Relaxed structures from a DFT study of these cases:
- the etch step (*Si)(*SiH)2SiH + F2(g) → (*SiH)2SiHF + *SiF (F2 breaking the Si-Si back bond) on Si(110), with one H on each top Si atom
- the etch step F2(g) → F (on the site's neighbour H) + F (on the site's own Si), with the surface's Si-H parted, which frees HF (the first reaction of F2 near the Si-Si back bond of (*Si)(*SiH)2SiH) on Si(110), with one H on each top Si atom

They can include metastable forms, forms that only their symmetry keeps from distorting, and reference structures, such as a clean host or a free molecule. Many lattices were held, and may come from another functional. Learned potentials proposed many of the starting structures, and made any amorphous part.

A slab (2 F, 24 H and 60 Si atoms), relaxed in r2SCAN+rVV10 with the first 24 atoms held:
86
Lattice="11.531 0 0 0 10.8715 0 0 0 25" pbc="T T F"
H 0 0.874 6
H 3.844 0.874 6
H 7.687 0.874 6
H 1.922 3.203 6
H 5.766 3.203 6
H 9.609 3.203 6
H 0 6.309 6
H 3.844 6.309 6
H 7.687 6.309 6
H 1.922 8.639 6
H 5.766 8.639 6
H 9.609 8.639 6
Si 0 0 7.214
Si 3.844 0 7.214
Si 7.687 0 7.214
Si 1.922 4.077 7.214
Si 5.766 4.077 7.214
Si 9.609 4.077 7.214
Si 0 5.436 7.214
Si 3.844 5.436 7.214
Si 7.687 5.436 7.214
Si 1.922 9.513 7.214
Si 5.766 9.513 7.214
Si 9.609 9.513 7.214
Si 0 1.358 9.128
Si 3.843 1.358 9.127
Si 7.688 1.359 9.127
Si 1.921 2.717 9.128
Si 5.765 2.715 9.123
Si 9.609 2.717 9.125
Si 0 6.795 9.127
Si 3.843 6.796 9.126
Si 7.687 6.798 9.124
Si 1.921 8.154 9.127
Si 5.765 8.154 9.127
Si 9.61 8.154 9.127
Si 1.921 4.077 11.045
Si 5.766 4.083 11.032
Si 9.61 4.078 11.039
Si 0 5.436 11.045
Si 3.842 5.437 11.044
Si 7.689 5.437 11.04
Si 1.922 9.511 11.046
Si 5.766 9.512 11.046
Si 9.608 9.51 11.047
Si 0 10.869 11.046
Si 3.843 10.87 11.046
Si 7.688 10.87 11.045
Si 5.767 2.72 12.945
Si 0.002 1.358 12.963
Si 3.844 1.36 12.963
Si 7.686 1.358 12.962
Si 1.923 2.719 12.964
Si 9.609 2.714 12.951
Si 0.001 6.794 12.964
Si 3.849 6.794 12.964
Si 7.684 6.79 12.96
Si 9.609 8.149 12.967
Si 1.923 8.152 12.964
Si 5.768 8.157 12.968
Si 9.612 4.1 14.844
Si 1.924 4.08 14.877
Si 5.766 4.088 14.855
Si 0.009 5.429 14.876
Si 3.841 5.429 14.88
Si 7.685 5.437 14.886
Si 1.925 9.521 14.87
Si 5.766 9.527 14.877
Si 9.607 9.52 14.874
Si 0 10.859 14.871
Si 3.844 10.868 14.875
Si 7.689 10.867 14.875
H 9.633 3.188 16.042
H -0.001 0.861 16.083
H 3.836 0.87 16.085
H 7.696 0.874 16.084
F 5.763 3.097 16.135
H 1.919 3.207 16.089
H 3.846 6.303 16.091
H 7.694 6.323 16.086
H 11.524 6.299 16.089
H 1.925 8.648 16.083
H 9.607 8.65 16.089
H 5.767 8.653 16.088
H 8.592 3.627 17.394
F 8.1 4.096 18.027

A slab (2 F, 24 H and 60 Si atoms), relaxed in r2SCAN+rVV10 with the first 24 atoms held:
86
Lattice="11.531 0 0 0 10.8715 0 0 0 25" pbc="T T F"
H 0 0.874 6
H 3.844 0.874 6
H 7.687 0.874 6
H 1.922 3.203 6
H 5.766 3.203 6
H 9.609 3.203 6
H 0 6.309 6
H 3.844 6.309 6
H 7.687 6.309 6
H 1.922 8.639 6
H 5.766 8.639 6
H 9.609 8.639 6
Si 0 0 7.214
Si 3.844 0 7.214
Si 7.687 0 7.214
Si 1.922 4.077 7.214
Si 5.766 4.077 7.214
Si 9.609 4.077 7.214
Si 0 5.436 7.214
Si 3.844 5.436 7.214
Si 7.687 5.436 7.214
Si 1.922 9.513 7.214
Si 5.766 9.513 7.214
Si 9.609 9.513 7.214
Si 0 1.363 9.126
Si 3.837 1.36 9.122
Si 7.694 1.359 9.121
Si 1.92 2.724 9.13
Si 5.766 2.705 9.107
Si 9.611 2.724 9.131
Si 0 6.789 9.128
Si 3.841 6.795 9.135
Si 7.689 6.795 9.135
Si 5.765 8.148 9.121
Si 1.915 8.152 9.127
Si 9.616 8.151 9.127
Si 1.925 4.085 11.049
Si 5.765 4.08 11.004
Si 9.606 4.086 11.049
Si 1.904 9.507 11.047
Si 5.766 9.51 11.03
Si 9.628 9.507 11.046
Si 3.833 10.849 11.02
Si 7.699 10.848 11.018
Si 0.001 0.025 11.057
Si 0 5.442 11.057
Si 3.844 5.439 11.063
Si 7.686 5.439 11.063
Si 5.767 2.608 12.818
Si 3.82 1.32 12.938
Si 7.713 1.319 12.936
Si 0.001 1.414 12.969
Si 1.948 2.745 12.976
Si 9.584 2.745 12.975
Si 0 6.789 12.987
Si 3.855 6.802 12.986
Si 7.676 6.802 12.986
Si 1.922 8.155 12.973
Si 5.765 8.168 12.953
Si 9.61 8.156 12.973
F 5.768 3.549 14.153
Si 0 0.036 14.857
Si 1.978 4.101 14.902
Si 9.554 4.1 14.902
Si 0 5.393 14.885
Si 1.906 9.55 14.869
Si 5.766 9.522 14.868
Si 9.626 9.55 14.87
Si 3.845 10.864 14.876
Si 7.686 10.864 14.874
Si 3.728 5.69 15.062
Si 7.805 5.69 15.061
H 3.118 6.744 15.932
H 8.416 6.745 15.93
H 0 0.892 16.082
H 3.856 0.896 16.065
H 7.674 0.896 16.062
H 1.962 3.209 16.1
H 9.569 3.209 16.1
H 0 6.272 16.094
H 5.766 8.625 16.067
H 1.859 8.715 16.105
H 9.674 8.715 16.105
Si 5.767 5.212 16.182
F 5.768 3.716 16.776
H 5.767 6.095 17.384
